Relaxed point defects in ZnTi6N4 (Cmcm)

Each is one defect in a periodic cell, named by the atoms that it adds and removes. Nearby atoms may have rearranged, and its site needn't be the most stable one. Unless it was free, the lattice is the bulk crystal's, which may come from another functional.

One interstitial Be atom (BeN40Ti60Zn10), relaxed in r2SCAN with the lattice free:
111
Lattice="7.6633 -5.1131 0.01 7.6633 5.1131 -0.01 0 -0.0311 15.884" pbc="T T T"
N 6.132 -3.689 0.628
N 9.194 -3.691 0.626
N 4.592 1.424 0.618
N 7.658 1.429 0.601
N 10.729 1.429 0.601
Ti 7.661 -2.249 1.25
Ti 10.726 -2.249 1.25
Ti 6.126 2.866 1.241
Ti 9.194 2.861 1.232
Ti 4.598 -2.247 1.251
N 3.061 -0.933 1.913
N 6.117 -0.919 1.91
N 9.194 -0.891 1.855
N 12.27 -0.919 1.91
N 7.662 4.181 1.903
Ti 1.53 0.367 2.327
Ti 4.579 0.387 2.341
Ti 7.641 0.399 2.31
Ti 10.746 0.399 2.31
Ti 13.809 0.387 2.341
Ti 9.194 -1.33 3.829
Ti 3.079 -1.463 3.943
Ti 6.114 -1.425 3.938
Ti 12.273 -1.425 3.938
Ti 7.645 3.65 3.933
Zn 7.689 -3.457 4.003
Zn 6.123 1.625 3.992
Zn 9.194 1.617 3.977
Zn 12.264 1.625 3.992
Zn 3.035 1.656 3.993
Be 9.194 -2.746 5.612
Ti 1.53 0.155 5.585
Ti 4.599 0.317 5.604
Ti 7.67 0.324 5.617
Ti 10.718 0.324 5.617
Ti 13.788 0.317 5.604
N 9.194 -1.108 6.003
N 3.085 -1.014 6.033
N 6.089 -0.955 6.02
N 12.298 -0.955 6.02
N 7.638 4.099 6.023
Ti 4.567 -2.3 6.704
Ti 6.157 2.813 6.694
Ti 9.194 2.785 6.689
Ti 7.434 -2.267 6.79
Ti 10.953 -2.267 6.79
N 9.194 -3.667 7.191
N 6.109 -3.748 7.346
N 4.615 1.365 7.336
N 7.666 1.361 7.33
N 10.721 1.361 7.33
Ti 7.664 5.061 7.943
Ti 3.06 -0.052 7.953
Ti 9.194 -0.062 7.962
Ti 6.112 -0.011 7.96
Ti 12.275 -0.011 7.96
N 4.58 -1.448 8.588
N 7.631 -1.441 8.611
N 10.757 -1.441 8.611
N 6.143 3.665 8.578
N 9.194 3.653 8.57
Ti 9.194 -2.887 9.178
Ti 4.614 2.224 9.241
Ti 7.676 2.22 9.208
Ti 10.711 2.22 9.208
Ti 6.11 -2.889 9.251
N 7.656 -4.208 9.866
N 3.068 0.906 9.856
N 6.134 0.897 9.882
N 9.194 0.901 9.87
N 12.254 0.897 9.882
Ti 1.53 -0.385 10.275
Ti 4.586 -0.402 10.296
Ti 7.665 -0.403 10.303
Ti 10.722 -0.403 10.303
Ti 13.801 -0.402 10.296
Ti 7.663 -3.716 11.917
Zn 3.053 -1.681 11.917
Zn 6.125 -1.687 11.924
Zn 9.194 -1.691 11.924
Zn 12.262 -1.687 11.924
Ti 3.061 1.397 11.907
Ti 6.13 1.399 11.916
Ti 9.194 1.395 11.913
Ti 12.257 1.399 11.916
Zn 7.67 3.432 11.907
Ti 1.53 -0.388 13.545
Ti 4.592 -0.393 13.543
Ti 7.658 -0.391 13.54
Ti 10.729 -0.391 13.54
Ti 13.795 -0.393 13.543
N 7.661 -4.202 13.969
N 3.063 0.911 13.959
N 6.124 0.91 13.959
N 9.194 0.911 13.951
N 12.263 0.91 13.959
Ti 6.131 -2.878 14.628
Ti 9.194 -2.879 14.629
Ti 4.592 2.235 14.618
Ti 7.659 2.239 14.609
Ti 10.728 2.239 14.609
N 6.129 3.678 15.245
N 9.194 3.68 15.243
N 4.595 -1.435 15.255
N 7.658 -1.433 15.251
N 10.729 -1.433 15.251
Ti 7.662 -5.134 15.891
Ti 3.062 -0.021 15.881
Ti 6.122 -0.021 15.876
Ti 9.194 -0.013 15.869
Ti 12.265 -0.021 15.876
